Relaxed point defects in W2Se4AsGe (P-6)

Each is one defect in a periodic cell, named by the atoms that it adds and removes. Nearby atoms may have rearranged, and its site needn't be the most stable one. Unless it was free, the lattice is the bulk crystal's, which may come from another functional.

One interstitial As atom (As19Ge18Se72W36, charge +1), loosely relaxed in r2SCAN+rVV10:
145
Lattice="9.8692 5.698 0 0 11.3959 0 0 0 28.2641" pbc="T T T"
Se 1.636 4.734 1.614
Se 4.927 4.733 1.614
Se 3.282 7.581 1.613
Se 6.571 7.582 1.613
Se 9.861 7.582 1.613
Se 1.637 10.431 1.613
Se 4.926 10.43 1.614
Se 8.216 10.431 1.613
Se 3.281 13.28 1.614
Se 6.571 13.281 1.614
Se 9.861 13.28 1.613
Se 8.216 16.129 1.614
Se 1.574 0.925 4.83
Se 3.217 3.782 4.814
Se 1.577 6.635 4.834
Se 4.872 6.634 4.832
Se 8.163 6.629 4.835
Se 3.221 9.469 4.827
Se 6.522 9.466 4.833
Se 9.797 9.474 4.828
Se 4.87 12.319 4.821
Se 8.165 12.324 4.83
Se 9.811 15.174 4.835
Se 6.523 3.785 4.851
W 3.217 1.884 6.484
W 1.57 4.73 6.489
W 4.841 4.738 6.494
W 8.192 4.744 6.509
W 3.227 7.576 6.505
W 6.517 7.571 6.512
W 9.803 7.578 6.505
W 1.584 10.423 6.506
W 4.867 10.411 6.487
W 8.157 10.43 6.503
W 6.515 13.256 6.495
W 9.797 13.277 6.51
Se 6.507 3.79 8.123
Se 4.852 12.305 8.142
Se 1.587 0.933 8.17
Se 3.195 3.783 8.152
Se 1.578 6.623 8.171
Se 4.868 6.627 8.181
Se 8.168 6.637 8.186
Se 3.229 9.473 8.165
Se 6.513 9.476 8.174
Se 9.803 9.48 8.163
Se 8.155 12.323 8.18
Se 9.82 15.172 8.185
As 5.53 14.302 10.343
As 0.09 0.051 11.807
As 3.36 5.749 11.801
As 0.082 7.605 11.794
As 6.647 7.66 11.834
As 0.083 3.823 11.864
As 3.391 9.527 11.874
As 6.629 11.458 11.892
As 3.452 13.359 11.928
As 6.619 3.864 12.221
Ge 2.286 3.874 12.969
Ge 5.476 5.881 13.035
Ge 2.268 7.638 12.957
Ge 8.837 7.624 12.975
Ge 5.576 9.535 13.019
Ge 2.266 11.412 12.964
Ge 8.851 11.435 12.973
Ge 8.994 15.222 12.969
Ge 5.564 13.249 13.219
Ge 2.278 3.848 15.432
Ge 2.245 7.64 15.425
Ge 8.822 7.628 15.437
Ge 2.252 11.447 15.436
Ge 8.842 11.452 15.436
Ge 8.862 15.235 15.441
Ge 5.522 5.784 15.495
Ge 5.556 9.525 15.479
Ge 5.54 13.315 15.651
As 0.071 3.834 16.509
As 3.339 9.537 16.533
As 0.064 0.04 16.561
As 3.291 1.945 16.627
As 6.67 3.886 16.558
As 3.323 5.753 16.587
As 0.067 7.638 16.575
As 6.656 7.642 16.619
As 6.686 11.385 16.638
Se 1.632 0.944 20.026
Se 3.277 3.793 20.025
Se 6.563 3.79 20.048
Se 1.631 6.642 20.027
Se 4.924 6.643 20.025
Se 8.212 6.64 20.026
Se 3.275 9.489 20.045
Se 6.566 9.488 20.029
Se 9.853 9.49 20.043
Se 4.921 12.338 20.025
Se 8.215 12.343 20.027
Se 9.856 15.189 20.024
W 3.276 1.894 21.691
W 1.632 4.743 21.695
W 4.917 4.745 21.697
W 8.213 4.742 21.696
W 3.277 7.588 21.696
W 6.567 7.591 21.693
W 9.856 7.589 21.696
W 1.628 10.442 21.696
W 4.923 10.441 21.696
W 8.208 10.443 21.696
W 6.566 13.285 21.697
W 9.856 13.292 21.693
Se 1.633 0.945 23.362
Se 3.276 3.791 23.362
Se 6.565 3.792 23.363
Se 1.632 6.642 23.362
Se 4.923 6.642 23.363
Se 8.211 6.641 23.362
Se 3.276 9.49 23.363
Se 6.567 9.489 23.363
Se 9.855 9.491 23.362
Se 4.92 12.34 23.362
Se 8.214 12.34 23.363
Se 9.856 15.188 23.363
Se 1.638 4.733 26.551
Se 4.927 4.733 26.552
Se 3.282 7.582 26.551
Se 6.572 7.582 26.551
Se 9.862 7.582 26.551
Se 1.637 10.431 26.551
Se 4.927 10.432 26.552
Se 8.217 10.431 26.551
Se 3.283 13.28 26.552
Se 6.572 13.28 26.552
Se 9.862 13.28 26.551
Se 8.217 16.129 26.551
W 3.283 3.783 28.216
W 1.638 6.632 28.215
W 4.928 6.632 28.215
W 8.217 6.632 28.215
W 3.283 9.481 28.215
W 6.573 9.481 28.215
W 9.862 9.481 28.215
W 1.638 12.33 28.215
W 4.928 12.33 28.216
W 8.217 12.33 28.215
W 6.573 15.179 28.215
W 9.862 15.179 28.215

One interstitial As atom (As19Ge18Se72W36, charge -1), loosely relaxed in r2SCAN+rVV10:
145
Lattice="9.8692 5.698 0 0 11.3959 0 0 0 28.2641" pbc="T T T"
Se 0.135 1.884 1.596
Se 1.78 4.733 1.598
Se 5.07 4.733 1.599
Se 0.135 7.582 1.597
Se 3.425 7.583 1.596
Se 6.716 7.582 1.597
Se 1.781 10.43 1.596
Se 5.07 10.43 1.596
Se 8.359 10.431 1.597
Se 3.425 13.28 1.599
Se 6.716 13.279 1.596
Se 8.361 16.13 1.597
Se 0.186 3.797 4.742
Se 1.85 6.68 4.741
Se 5.144 6.694 4.719
Se 1.829 12.333 4.738
Se 5.168 12.333 4.733
Se 6.827 15.184 4.716
Se 3.489 3.801 4.77
Se 8.433 6.657 4.762
Se 0.218 9.498 4.757
Se 3.5 9.51 4.769
Se 6.792 9.509 4.758
Se 8.442 12.347 4.773
W 0.214 1.911 6.425
W 1.796 4.793 6.403
W 5.207 4.789 6.359
W 0.22 7.613 6.432
W 3.501 7.6 6.42
W 6.778 7.613 6.418
W 8.433 10.439 6.433
W 1.844 10.456 6.431
W 5.158 10.459 6.427
W 3.504 13.231 6.39
W 6.783 13.306 6.416
W 8.443 16.14 6.413
As 3.516 3.803 7.895
Se 0.218 3.804 8.101
Se 5.15 6.636 8.077
Se 1.86 6.655 8.102
Se 8.431 6.653 8.083
Se 0.208 9.507 8.106
Se 3.507 9.501 8.089
Se 6.789 9.498 8.107
Se 1.86 12.355 8.097
Se 5.142 12.358 8.095
Se 8.431 12.355 8.092
Se 6.789 15.216 8.069
Se 4.189 3.88 10.075
As 2.885 1.904 11.87
As 2.836 5.776 11.889
As 6.174 7.618 11.901
As 9.452 9.51 11.935
As 6.18 11.415 11.91
As 6.281 3.808 12.033
As 9.497 5.686 11.977
As 2.839 9.532 12.005
As 9.49 13.349 11.986
Ge 1.804 3.826 12.988
Ge 5.056 5.731 12.999
Ge 8.364 7.597 13.034
Ge 5.075 9.519 13.026
Ge 8.374 11.434 13.036
Ge 5.077 13.31 13.022
Ge 1.796 11.45 13.135
Ge 1.799 7.629 13.153
Ge 8.446 15.226 13.179
Ge 1.799 3.824 15.454
Ge 5.046 5.754 15.455
Ge 8.357 7.608 15.493
Ge 5.077 9.529 15.49
Ge 8.361 11.439 15.493
Ge 5.053 13.306 15.477
Ge 1.76 7.648 15.591
Ge 1.764 11.41 15.578
Ge 8.384 15.216 15.624
As 2.877 1.941 16.629
As 6.11 3.838 16.574
As 2.882 5.704 16.623
As 6.162 7.621 16.608
As 9.463 9.52 16.555
As 6.172 11.423 16.611
As 9.443 5.752 16.709
As 2.911 9.528 16.667
As 9.444 13.285 16.721
Se 0.041 3.774 20.047
Se 3.327 3.774 20.028
Se 1.674 6.629 20.033
Se 4.965 6.62 20.032
Se 8.249 6.631 20.038
Se 0.038 9.472 20.03
Se 6.615 9.472 20.031
Se 1.676 12.316 20.032
Se 4.963 12.325 20.034
Se 8.252 12.314 20.035
Se 6.623 15.169 20.047
Se 3.335 9.471 20.058
W 0.034 1.873 21.704
W 1.684 4.727 21.702
W 4.97 4.723 21.702
W 0.028 7.574 21.7
W 3.323 7.569 21.708
W 6.606 7.576 21.704
W 1.679 10.421 21.706
W 4.975 10.426 21.708
W 8.258 10.419 21.705
W 3.319 13.273 21.701
W 6.612 13.269 21.705
W 8.263 16.124 21.703
Se 0.04 3.774 23.37
Se 3.327 3.774 23.368
Se 1.676 6.624 23.369
Se 4.969 6.619 23.372
Se 8.257 6.626 23.369
Se 0.036 9.471 23.37
Se 3.328 9.472 23.374
Se 6.617 9.472 23.373
Se 1.679 12.32 23.37
Se 4.966 12.326 23.371
Se 8.259 12.319 23.37
Se 6.619 15.171 23.369
Se 0.133 1.884 26.528
Se 1.778 4.733 26.529
Se 5.067 4.732 26.53
Se 0.133 7.582 26.528
Se 3.422 7.581 26.529
Se 6.712 7.581 26.528
Se 1.777 10.431 26.528
Se 5.067 10.431 26.528
Se 8.357 10.43 26.528
Se 3.422 13.28 26.529
Se 6.712 13.28 26.529
Se 8.357 16.128 26.528
W 0.135 3.783 28.195
W 3.425 3.783 28.196
W 1.78 6.632 28.195
W 5.07 6.631 28.195
W 8.36 6.632 28.193
W 0.135 9.481 28.194
W 3.425 9.481 28.193
W 6.715 9.481 28.194
W 1.78 12.33 28.195
W 5.069 12.33 28.195
W 8.36 12.33 28.194
W 6.715 15.179 28.195

One interstitial Se atom (As18Ge18Se73W36, charge +2), loosely relaxed in r2SCAN+rVV10:
145
Lattice="9.8692 5.698 0 0 11.3959 0 0 0 28.2641" pbc="T T T"
W 0.013 3.795 0.012
W 3.302 3.796 0.017
W 1.658 6.644 0.012
W 4.946 6.644 0.015
W 8.236 6.644 0.012
W 0.011 9.494 0.013
W 3.303 9.494 0.013
W 6.591 9.494 0.012
W 1.657 12.343 0.015
W 4.947 12.343 0.017
W 8.236 12.342 0.015
W 6.592 15.191 0.017
Se 0.008 1.898 1.677
Se 1.655 4.746 1.681
Se 4.946 4.746 1.684
Se 0.014 7.595 1.676
Se 3.299 7.596 1.677
Se 6.592 7.596 1.677
Se 1.656 10.441 1.677
Se 4.946 10.443 1.682
Se 8.236 10.441 1.677
Se 3.301 13.293 1.684
Se 6.591 13.292 1.684
Se 8.236 16.142 1.682
Se 1.496 0.87 4.806
Se 4.929 6.81 4.812
Se 8.351 12.272 4.81
Se 3.17 3.869 4.886
Se 6.69 3.87 4.897
Se 1.664 6.669 4.921
Se 8.188 6.672 4.92
Se 3.252 9.512 4.919
Se 6.606 9.514 4.918
Se 9.861 9.469 4.919
Se 4.93 12.213 4.892
Se 9.865 15.159 4.917
W 2.938 1.704 6.595
Se 4.923 2.851 6.593
W 1.584 4.785 6.597
W 8.281 4.786 6.599
W 4.924 5.145 6.601
W 0.008 7.558 6.601
W 3.309 7.636 6.596
W 6.542 7.641 6.601
W 9.841 7.555 6.595
W 4.932 10.382 6.599
W 1.584 10.455 6.594
W 8.26 10.457 6.597
W 6.913 13.099 6.603
Se 3.172 3.862 8.31
Se 6.689 3.869 8.294
Se 1.666 6.669 8.278
Se 8.19 6.674 8.278
Se 3.248 9.514 8.259
Se 6.607 9.513 8.282
Se 9.862 9.465 8.259
Se 4.925 12.216 8.307
Se 9.868 15.159 8.282
Se 1.5 0.872 8.387
Se 4.929 6.814 8.392
Se 8.355 12.269 8.395
As 3.285 1.897 11.761
As 0 3.796 11.815
As 3.285 5.689 11.77
As 0 7.595 11.767
As 6.581 7.597 11.768
As 3.29 9.494 11.814
As 6.572 11.393 11.773
As 6.582 15.194 11.814
As 9.864 17.087 11.778
Ge 2.205 3.794 12.902
Ge 5.476 5.712 12.896
Ge 2.188 7.587 12.897
Ge 8.767 7.589 12.903
Ge 5.494 9.494 12.902
Ge 2.188 11.408 12.899
Ge 8.766 11.409 12.897
Ge 5.472 13.288 12.895
Ge 8.786 15.19 12.904
Ge 2.205 3.801 15.362
Ge 5.475 5.712 15.359
Ge 2.187 7.588 15.359
Ge 8.767 7.586 15.363
Ge 5.497 9.501 15.362
Ge 2.184 11.408 15.36
Ge 8.762 11.41 15.359
Ge 5.478 13.289 15.359
Ge 8.786 15.198 15.364
As 6.577 3.799 16.438
As 3.288 9.495 16.436
As 9.865 9.497 16.437
As 3.289 5.697 16.485
As 6.576 7.596 16.484
As 0.001 11.394 16.49
As 6.577 11.398 16.487
As 3.288 13.292 16.481
As 9.867 13.293 16.483
Se 1.644 0.951 19.999
Se 3.288 3.799 19.999
Se 6.578 3.8 20.016
Se 1.643 6.649 20
Se 4.933 6.649 19.999
Se 8.223 6.649 20
Se 3.288 9.498 20.016
Se 6.578 9.497 19.999
Se 9.868 9.498 20.016
Se 4.933 12.347 20
Se 8.223 12.347 19.999
Se 9.868 15.195 19.999
W 3.287 1.901 21.669
W 1.645 4.751 21.673
W 4.93 4.751 21.672
W 8.224 4.751 21.672
W 3.287 7.596 21.672
W 6.576 7.599 21.669
W 9.867 7.597 21.672
W 1.64 10.449 21.672
W 4.934 10.449 21.672
W 8.219 10.449 21.672
W 6.577 13.295 21.672
W 9.866 13.297 21.669
Se 1.644 0.951 23.34
Se 3.288 3.799 23.34
Se 6.577 3.8 23.34
Se 1.642 6.649 23.339
Se 4.934 6.649 23.339
Se 8.222 6.649 23.339
Se 3.288 9.498 23.34
Se 6.578 9.497 23.34
Se 9.867 9.498 23.34
Se 4.932 12.347 23.339
Se 8.223 12.347 23.34
Se 9.868 15.195 23.34
Se 0.012 1.896 26.607
Se 1.658 4.745 26.607
Se 4.946 4.745 26.61
Se 0.01 7.594 26.607
Se 3.302 7.595 26.607
Se 6.589 7.595 26.607
Se 1.655 10.444 26.607
Se 4.945 10.446 26.607
Se 8.235 10.444 26.607
Se 3.301 13.293 26.611
Se 6.59 13.293 26.61
Se 8.233 16.141 26.607

One interstitial Se atom (As18Ge18Se73W36, charge -2), relaxed in r2SCAN+rVV10:
145
Lattice="9.8692 5.698 0 0 11.3959 0 0 0 28.2641" pbc="T T T"
Se 3.247 1.942 1.586
Se 1.602 4.791 1.588
Se 4.892 4.792 1.587
Se 8.182 4.791 1.589
Se 3.247 7.641 1.586
Se 6.536 7.641 1.587
Se 9.827 7.64 1.586
Se 1.602 10.49 1.586
Se 4.891 10.49 1.587
Se 8.181 10.49 1.587
Se 6.536 13.338 1.587
Se 9.826 13.338 1.587
Se 1.539 1.039 4.716
Se 3.182 3.888 4.692
Se 6.475 3.888 4.699
Se 4.83 6.743 4.717
Se 1.537 6.757 4.703
Se 8.118 6.752 4.707
Se 3.187 9.586 4.722
Se 6.466 9.585 4.725
Se 9.74 9.588 4.697
Se 4.83 12.435 4.718
Se 8.115 12.438 4.721
Se 9.778 15.287 4.705
W 1.516 4.847 6.335
W 8.132 4.846 6.349
W 3.183 1.997 6.375
W 4.826 4.835 6.37
W 3.181 7.686 6.385
W 6.472 7.685 6.389
W 9.763 7.699 6.376
W 1.541 10.537 6.387
W 4.823 10.537 6.387
W 8.11 10.538 6.386
W 6.469 13.394 6.381
W 9.761 13.396 6.38
Se 3.15 3.907 8.006
Se 6.492 3.906 8.023
Se 1.532 6.73 8.043
Se 8.128 6.734 8.047
Se 9.766 9.596 8.043
Se 1.539 1.049 8.052
Se 4.827 6.723 8.058
Se 3.182 9.584 8.061
Se 6.469 9.585 8.062
Se 4.826 12.448 8.058
Se 8.116 12.444 8.055
Se 9.758 15.292 8.051
Se 4.72 3.568 10.351
As 3.421 5.566 11.946
As 3.455 13.116 11.944
As 6.747 14.982 11.89
As 0.175 3.616 12.038
As 6.775 7.412 11.991
As 6.769 11.206 11.987
As 0.198 7.481 12.081
As 3.412 9.343 12.12
As 0.237 11.161 12.089
Ge 5.653 5.502 13.037
Ge 2.396 3.638 13.072
Ge 8.97 7.38 13.114
Ge 5.663 9.312 13.094
Ge 8.963 11.257 13.112
Ge 5.653 13.115 13.056
Ge 2.375 7.42 13.233
Ge 2.382 11.264 13.27
Ge 8.921 15.048 13.257
Ge 2.409 3.629 15.53
Ge 5.688 5.523 15.509
Ge 5.684 9.321 15.549
Ge 5.678 13.127 15.518
Ge 8.974 7.398 15.581
Ge 8.962 11.245 15.58
Ge 2.362 7.437 15.683
Ge 2.36 11.199 15.723
Ge 9.074 15.017 15.701
As 0.209 3.621 16.623
As 6.778 15.018 16.636
As 3.517 5.499 16.686
As 6.763 7.415 16.669
As 6.754 11.229 16.665
As 3.504 13.15 16.7
As 0.184 7.359 16.846
As 3.551 9.298 16.762
As 0.17 11.278 16.865
Se 1.62 0.975 20.047
Se 3.258 3.814 20.045
Se 1.622 6.667 20.049
Se 4.904 6.674 20.043
Se 8.196 6.669 20.045
Se 6.545 9.513 20.044
Se 4.907 12.365 20.048
Se 8.194 12.37 20.044
Se 9.84 15.209 20.049
Se 6.543 3.825 20.065
Se 3.249 9.525 20.08
Se 9.833 9.523 20.065
W 3.261 1.92 21.72
W 1.616 4.77 21.72
W 4.896 4.776 21.719
W 8.194 4.77 21.718
W 3.26 7.617 21.725
W 6.547 7.619 21.717
W 9.84 7.619 21.718
W 1.604 10.476 21.727
W 4.905 10.47 21.723
W 8.184 10.472 21.719
W 6.549 13.318 21.72
W 9.839 13.313 21.717
Se 1.613 0.978 23.388
Se 3.259 3.82 23.385
Se 6.545 3.824 23.383
Se 1.614 6.668 23.386
Se 4.906 6.671 23.386
Se 8.195 6.669 23.381
Se 3.255 9.522 23.389
Se 6.548 9.516 23.385
Se 9.834 9.52 23.383
Se 4.906 12.368 23.386
Se 8.193 12.369 23.384
Se 9.833 15.213 23.385
Se 3.249 1.942 26.519
Se 1.603 4.79 26.52
Se 4.893 4.79 26.519
Se 8.183 4.79 26.52
Se 3.248 7.639 26.519
Se 6.538 7.639 26.519
Se 9.827 7.639 26.52
Se 1.603 10.488 26.519
Se 4.893 10.488 26.519
Se 8.183 10.488 26.519
Se 6.538 13.338 26.519
Se 9.828 13.337 26.52
W 1.604 0.992 28.184
W 3.249 3.841 28.185
W 6.538 3.841 28.185
W 1.604 6.69 28.185
W 4.894 6.689 28.184
W 8.183 6.69 28.185
W 3.249 9.539 28.184
W 6.538 9.539 28.185
W 9.828 9.539 28.185
W 4.893 12.388 28.184
W 8.183 12.388 28.184
W 9.828 15.237 28.185

One interstitial Se atom (As18Ge18Se73W36, charge +1, atomic moments summing to 0.7 μB), loosely relaxed in r2SCAN+rVV10:
145
Lattice="9.8692 5.698 0 0 11.3959 0 0 0 28.2641" pbc="T T T"
W 3.302 3.796 0.004
W 4.947 6.645 0
W 1.657 12.343 0
W 4.947 12.342 0.005
W 8.236 12.343 0
W 6.592 15.192 0.005
Se 0.009 1.898 1.664
Se 1.653 4.748 1.668
Se 4.946 4.746 1.673
Se 0.014 7.596 1.662
Se 3.298 7.597 1.663
Se 6.593 7.596 1.663
Se 1.656 10.441 1.663
Se 4.946 10.44 1.669
Se 8.236 10.441 1.663
Se 3.301 13.293 1.673
Se 6.592 13.292 1.673
Se 8.24 16.144 1.669
Se 1.516 0.885 4.814
Se 4.93 6.789 4.815
Se 8.335 12.283 4.817
Se 3.156 3.875 4.913
Se 6.704 3.88 4.908
Se 1.649 6.674 4.917
Se 8.201 6.674 4.911
Se 0.008 9.473 4.908
Se 3.257 9.503 4.909
Se 6.6 9.5 4.908
Se 9.847 9.48 4.917
Se 4.926 12.207 4.918
W 2.944 1.714 6.61
W 1.564 4.796 6.591
W 8.302 4.796 6.585
W 4.923 5.133 6.607
W 0 7.575 6.595
W 3.306 7.627 6.588
W 6.548 7.629 6.59
W 9.848 7.565 6.59
W 4.933 10.363 6.586
W 1.599 10.457 6.586
W 8.239 10.457 6.591
W 6.9 13.109 6.611
Se 4.924 2.85 6.65
Se 3.256 9.506 8.248
Se 9.846 9.474 8.248
Se 3.122 3.887 8.333
Se 1.653 6.678 8.266
Se 8.2 6.673 8.266
Se 0.01 9.477 8.269
Se 6.597 9.498 8.271
Se 6.75 15.282 8.31
Se 1.503 0.876 8.384
Se 4.928 6.804 8.384
Se 4.933 12.148 8.351
Se 8.35 12.273 8.386
As 3.289 5.695 11.782
As 0.002 7.594 11.778
As 6.58 7.595 11.778
As 3.289 9.492 11.822
As 9.868 9.497 11.825
As 6.581 11.393 11.782
As 3.286 13.291 11.771
As 6.574 15.189 11.827
As 9.858 17.085 11.786
Ge 2.208 3.796 12.906
Ge 5.477 5.71 12.908
Ge 2.188 7.588 12.91
Ge 8.767 7.59 12.908
Ge 5.497 9.496 12.906
Ge 2.184 11.407 12.903
Ge 8.769 11.41 12.911
Ge 5.472 13.283 12.909
Ge 8.781 15.187 12.91
Ge 2.208 3.799 15.365
Ge 5.476 5.71 15.366
Ge 2.189 7.589 15.368
Ge 8.768 7.588 15.366
Ge 5.497 9.498 15.365
Ge 2.185 11.408 15.362
Ge 8.766 11.408 15.368
Ge 5.475 13.283 15.368
Ge 8.784 15.195 15.367
As 0 3.796 16.446
As 3.289 9.497 16.445
As 6.576 15.191 16.445
As 3.289 5.694 16.493
As 6.578 7.595 16.492
As 0 11.393 16.491
As 6.579 11.391 16.494
As 3.284 13.29 16.493
As 9.868 13.293 16.493
Se 1.643 0.951 20.003
Se 3.288 3.799 20.003
Se 6.577 3.801 20.021
Se 1.642 6.649 20.004
Se 4.933 6.649 20.003
Se 8.222 6.649 20.004
Se 3.288 9.498 20.021
Se 6.578 9.497 20.004
Se 9.867 9.498 20.021
Se 4.932 12.347 20.004
Se 8.223 12.347 20.004
Se 9.867 15.195 20.004
W 3.286 1.901 21.673
W 1.645 4.751 21.677
W 4.929 4.751 21.677
W 8.224 4.751 21.677
W 3.287 7.597 21.677
W 6.576 7.599 21.673
W 9.867 7.597 21.677
W 1.64 10.449 21.677
W 4.934 10.449 21.677
W 8.219 10.45 21.677
W 6.577 13.295 21.677
W 9.866 13.297 21.674
Se 1.644 0.952 23.344
Se 3.288 3.799 23.344
Se 6.577 3.8 23.344
Se 1.642 6.65 23.344
Se 4.933 6.649 23.344
Se 8.221 6.65 23.344
Se 3.287 9.498 23.344
Se 6.577 9.497 23.344
Se 9.867 9.498 23.344
Se 4.931 12.348 23.344
Se 8.223 12.348 23.344
Se 9.867 15.195 23.344
Se 0.013 1.896 26.593
Se 1.658 4.745 26.594
Se 4.946 4.744 26.599
Se 0.01 7.594 26.592
Se 3.303 7.595 26.593
Se 6.59 7.594 26.593
Se 1.656 10.445 26.593
Se 4.946 10.447 26.594
Se 8.236 10.445 26.592
Se 3.303 13.293 26.599
Se 6.589 13.294 26.599
Se 8.233 16.141 26.594
W 0.012 3.796 28.26
W 1.657 6.645 28.26
W 8.237 6.645 28.261
W 0.012 9.494 28.26
W 3.302 9.494 28.261
W 6.591 9.494 28.261

One interstitial Se atom (As18Ge18Se73W36, charge -1, atomic moments summing to 0.6 μB), relaxed in r2SCAN+rVV10:
145
Lattice="9.8692 5.698 0 0 11.3959 0 0 0 28.2641" pbc="T T T"
Se 3.244 1.946 1.586
Se 1.599 4.795 1.586
Se 4.888 4.796 1.585
Se 8.179 4.795 1.587
Se 3.244 7.644 1.585
Se 6.533 7.644 1.585
Se 9.824 7.644 1.585
Se 1.6 10.494 1.585
Se 4.889 10.493 1.586
Se 8.178 10.493 1.585
Se 6.534 13.342 1.586
Se 9.823 13.342 1.585
Se 1.572 1.039 4.727
Se 3.214 3.886 4.722
Se 6.508 3.887 4.705
Se 1.572 6.743 4.724
Se 4.859 6.737 4.729
Se 8.152 6.758 4.71
Se 3.218 9.579 4.729
Se 6.502 9.583 4.733
Se 9.783 9.59 4.718
Se 4.859 12.43 4.724
Se 8.15 12.431 4.728
Se 9.817 15.277 4.708
W 8.175 4.85 6.346
W 3.217 1.986 6.391
W 1.553 4.843 6.374
W 4.866 4.835 6.387
W 3.214 7.683 6.4
W 6.504 7.682 6.396
W 9.795 7.696 6.389
W 1.574 10.534 6.393
W 4.856 10.531 6.393
W 8.145 10.535 6.399
W 6.504 13.386 6.385
W 9.794 13.388 6.391
Se 3.199 3.894 8.036
Se 6.556 3.907 8.008
Se 1.569 1.041 8.062
Se 1.564 6.733 8.063
Se 4.863 6.724 8.071
Se 8.159 6.73 8.052
Se 3.214 9.584 8.068
Se 6.5 9.58 8.069
Se 9.793 9.589 8.062
Se 4.864 12.433 8.06
Se 8.146 12.441 8.066
Se 9.791 15.291 8.053
Se 4.922 3.468 10.389
As 3.457 13.118 11.938
As 0.165 3.612 12.013
As 3.426 5.556 11.955
As 0.196 7.436 11.994
As 6.74 7.416 11.974
As 0.215 11.2 12.005
As 6.748 11.225 11.97
As 3.412 9.343 12.074
As 6.697 15.006 12.088
Ge 2.38 3.625 13.072
Ge 5.602 5.572 13.111
Ge 8.939 7.39 13.093
Ge 5.652 9.327 13.084
Ge 8.945 11.245 13.091
Ge 5.61 13.069 13.126
Ge 9.02 15.036 13.149
Ge 2.368 7.421 13.175
Ge 2.347 11.25 13.22
Ge 2.383 3.612 15.529
Ge 5.656 9.325 15.543
Ge 5.631 5.546 15.564
Ge 2.338 7.425 15.627
Ge 8.938 7.397 15.556
Ge 8.932 11.238 15.554
Ge 5.617 13.085 15.573
Ge 8.985 15.018 15.613
Ge 2.309 11.178 15.674
As 0.176 3.615 16.605
As 6.735 15.006 16.612
As 3.447 5.502 16.698
As 6.743 7.432 16.68
As 3.502 9.286 16.723
As 6.748 11.206 16.687
As 3.432 13.117 16.712
As 0.146 7.393 16.757
As 0.112 11.243 16.796
Se 3.249 3.82 20.05
Se 4.896 6.68 20.048
Se 8.186 12.376 20.049
Se 1.607 0.98 20.051
Se 6.535 3.832 20.069
Se 1.611 6.674 20.053
Se 8.187 6.675 20.052
Se 3.242 9.532 20.08
Se 6.537 9.519 20.05
Se 9.824 9.53 20.069
Se 4.899 12.371 20.051
Se 9.83 15.216 20.053
W 3.251 1.926 21.721
W 1.607 4.776 21.722
W 4.887 4.781 21.722
W 8.186 4.777 21.722
W 3.25 7.625 21.725
W 6.539 7.624 21.72
W 9.829 7.626 21.722
W 1.595 10.48 21.729
W 4.897 10.476 21.726
W 8.176 10.478 21.722
W 6.54 13.324 21.722
W 9.83 13.321 21.721
Se 1.605 0.983 23.39
Se 3.249 3.825 23.387
Se 6.536 3.83 23.386
Se 1.606 6.674 23.388
Se 4.896 6.677 23.389
Se 8.186 6.676 23.386
Se 3.247 9.528 23.391
Se 6.539 9.522 23.389
Se 9.826 9.528 23.387
Se 4.897 12.375 23.388
Se 8.184 12.375 23.388
Se 9.826 15.219 23.39
Se 3.245 1.945 26.519
Se 1.6 4.794 26.519
Se 4.89 4.794 26.519
Se 8.179 4.794 26.52
Se 3.245 7.643 26.519
Se 6.535 7.643 26.519
Se 9.824 7.643 26.519
Se 1.6 10.492 26.519
Se 4.89 10.492 26.519
Se 8.179 10.492 26.519
Se 6.535 13.341 26.519
Se 9.824 13.341 26.519
W 1.601 0.996 28.183
W 3.246 3.844 28.184
W 6.535 3.844 28.185
W 1.601 6.693 28.184
W 4.89 6.693 28.183
W 8.18 6.694 28.185
W 3.246 9.542 28.184
W 6.535 9.543 28.184
W 9.825 9.543 28.184
W 4.891 12.392 28.184
W 8.18 12.391 28.184
W 9.825 15.24 28.185
